Relaxed structures: Ti2Ru3Ga

One point defect at a time was put into Ti2Ru3Ga: Ti-on-Ga antisite; Ru vacancy (next to 3 Ga and 5 Ti); Ti-on-Ru antisite (next to 1 Ga, 6 Ru and 7 Ti). The perfect cell has 36 atoms. Its lattice was held, and the atoms relaxed.

A neutral Ti-on-Ga antisite in Ti2Ru3Ga (P-3m1), 36-atom cell, relaxed in r2SCAN (doubtful: the result may have an error that comes from the set-up or the analysis):
{"group": "P31m", "cell": {"a": 7.455, "c": 10.516}, "sites": [["Ga", "2b", "1/3", "2/3", 0.3336], ["Ga", "3c", 0, 0.3323, 0.6664], ["Ru", "1a", 0, 0, 0.0835], ["Ru", "1a", 0, 0, 0.5802], ["Ru", "2b", "1/3", "2/3", 0.0812], ["Ru", "2b", "1/3", "2/3", 0.582], ["Ru", "3c", 0, 0.3286, 0.4168], ["Ru", "3c", 0, 0.3327, 0.9175], ["Ru", "3c", 0, 0.6665, 0.7536], ["Ru", "3c", 0, 0.6701, 0.2483], ["Ti", "1a", 0, 0, 0.3352], ["Ti", "1a", 0, 0, 0.8242], ["Ti", "2b", "1/3", "2/3", 0.8242], ["Ti", "3c", 0, 0.34, 0.1727], ["Ti", "3c", 0, 0.6616, 0.5036], ["Ti", "3c", 0, 0.6697, 0.9994]]}

A neutral Ti-on-Ga antisite in Ti2Ru3Ga (P-3m1), 36-atom cell, relaxed in PBEsol (doubtful: the result may have an error that comes from the set-up or the analysis):
{"group": "P31m", "cell": {"a": 7.415, "c": 10.46}, "sites": [["Ga", "2b", "1/3", "2/3", 0.3335], ["Ga", "3c", 0, 0.3323, 0.6664], ["Ru", "1a", 0, 0, 0.0834], ["Ru", "1a", 0, 0, 0.58], ["Ru", "2b", "1/3", "2/3", 0.081], ["Ru", "2b", "1/3", "2/3", 0.582], ["Ru", "3c", 0, 0.3284, 0.4167], ["Ru", "3c", 0, 0.3327, 0.9179], ["Ru", "3c", 0, 0.6665, 0.7539], ["Ru", "3c", 0, 0.6703, 0.2481], ["Ti", "1a", 0, 0, 0.3351], ["Ti", "1a", 0, 0, 0.8246], ["Ti", "2b", "1/3", "2/3", 0.8247], ["Ti", "3c", 0, 0.34, 0.1724], ["Ti", "3c", 0, 0.6615, 0.5033], ["Ti", "3c", 0, 0.6697, 0.9994]]}

A neutral Ru vacancy (next to 3 Ga and 5 Ti) in Ti2Ru3Ga (P-3m1), 36-atom cell, relaxed in r2SCAN:
{"group": "P31m", "cell": {"a": 7.455, "c": 10.516}, "sites": [["Ga", "3c", 0, 0.3358, 0.3327], ["Ga", "3c", 0, 0.6714, 0.6679], ["Ru", "1a", 0, 0, 0.2482], ["Ru", "2b", "1/3", "2/3", 0.2469], ["Ru", "2b", "1/3", "2/3", 0.7523], ["Ru", "3c", 0, 0.3329, 0.0814], ["Ru", "3c", 0, 0.3362, 0.5814], ["Ru", "3c", 0, 0.6649, 0.9167], ["Ru", "3c", 0, 0.6708, 0.42], ["Ti", "1a", 0, 0, 0.5067], ["Ti", "1a", 0, 0, 0], ["Ti", "2b", "1/3", "2/3", 0.5007], ["Ti", "2b", "1/3", "2/3", 0.9995], ["Ti", "3c", 0, 0.3254, 0.8212], ["Ti", "3c", 0, 0.6675, 0.1763]]}

A neutral Ru vacancy (next to 3 Ga and 5 Ti) in Ti2Ru3Ga (P-3m1), 36-atom cell, relaxed in PBEsol:
{"group": "P31m", "cell": {"a": 7.415, "c": 10.46}, "sites": [["Ga", "3c", 0, 0.3359, 0.3326], ["Ga", "3c", 0, 0.6733, 0.6684], ["Ru", "1a", 0, 0, 0.2483], ["Ru", "2b", "1/3", "2/3", 0.2464], ["Ru", "2b", "1/3", "2/3", 0.7524], ["Ru", "3c", 0, 0.3328, 0.0811], ["Ru", "3c", 0, 0.3374, 0.5812], ["Ru", "3c", 0, 0.6644, 0.9173], ["Ru", "3c", 0, 0.6711, 0.4199], ["Ti", "1a", 0, 0, 0.5081], ["Ti", "1a", 0, 0, 0.9996], ["Ti", "2b", "1/3", "2/3", 0.5004], ["Ti", "2b", "1/3", "2/3", 0.9992], ["Ti", "3c", 0, 0.3243, 0.8214], ["Ti", "3c", 0, 0.6676, 0.1758]]}

A neutral Ti-on-Ru antisite (next to 1 Ga, 6 Ru and 7 Ti) in Ti2Ru3Ga (P-3m1), 36-atom cell, relaxed in r2SCAN (doubtful: the result may have an error that comes from the set-up or the analysis):
{"group": "P31m", "cell": {"a": 7.455, "c": 10.516}, "sites": [["Ga", "1a", 0, 0, 0.3451], ["Ga", "2b", "1/3", "2/3", 0.3345], ["Ga", "3c", 0, 0.3341, 0.6659], ["Ru", "1a", 0, 0, 0.5859], ["Ru", "2b", "1/3", "2/3", 0.0811], ["Ru", "2b", "1/3", "2/3", 0.582], ["Ru", "3c", 0, 0.3266, 0.9198], ["Ru", "3c", 0, 0.3343, 0.418], ["Ru", "3c", 0, 0.6656, 0.7529], ["Ru", "3c", 0, 0.674, 0.2431], ["Ti", "1a", 0, 0, 0.0909], ["Ti", "1a", 0, 0, 0.8226], ["Ti", "2b", "1/3", "2/3", 0.8213], ["Ti", "3c", 0, 0.346, 0.1772], ["Ti", "3c", 0, 0.6577, 0.9958], ["Ti", "3c", 0, 0.6652, 0.4999]]}

A neutral Ti-on-Ru antisite (next to 1 Ga, 6 Ru and 7 Ti) in Ti2Ru3Ga (P-3m1), 36-atom cell, relaxed in PBEsol (doubtful: the result may have an error that comes from the set-up or the analysis):
{"group": "P31m", "cell": {"a": 7.415, "c": 10.46}, "sites": [["Ga", "1a", 0, 0, 0.3428], ["Ga", "2b", "1/3", "2/3", 0.3343], ["Ga", "3c", 0, 0.3342, 0.6661], ["Ru", "1a", 0, 0, 0.5855], ["Ru", "2b", "1/3", "2/3", 0.0811], ["Ru", "2b", "1/3", "2/3", 0.5821], ["Ru", "3c", 0, 0.3271, 0.92], ["Ru", "3c", 0, 0.3342, 0.4182], ["Ru", "3c", 0, 0.6658, 0.7532], ["Ru", "3c", 0, 0.6725, 0.2435], ["Ti", "1a", 0, 0, 0.0878], ["Ti", "1a", 0, 0, 0.8228], ["Ti", "2b", "1/3", "2/3", 0.822], ["Ti", "3c", 0, 0.3437, 0.1768], ["Ti", "3c", 0, 0.6581, 0.9964], ["Ti", "3c", 0, 0.6655, 0.4997]]}
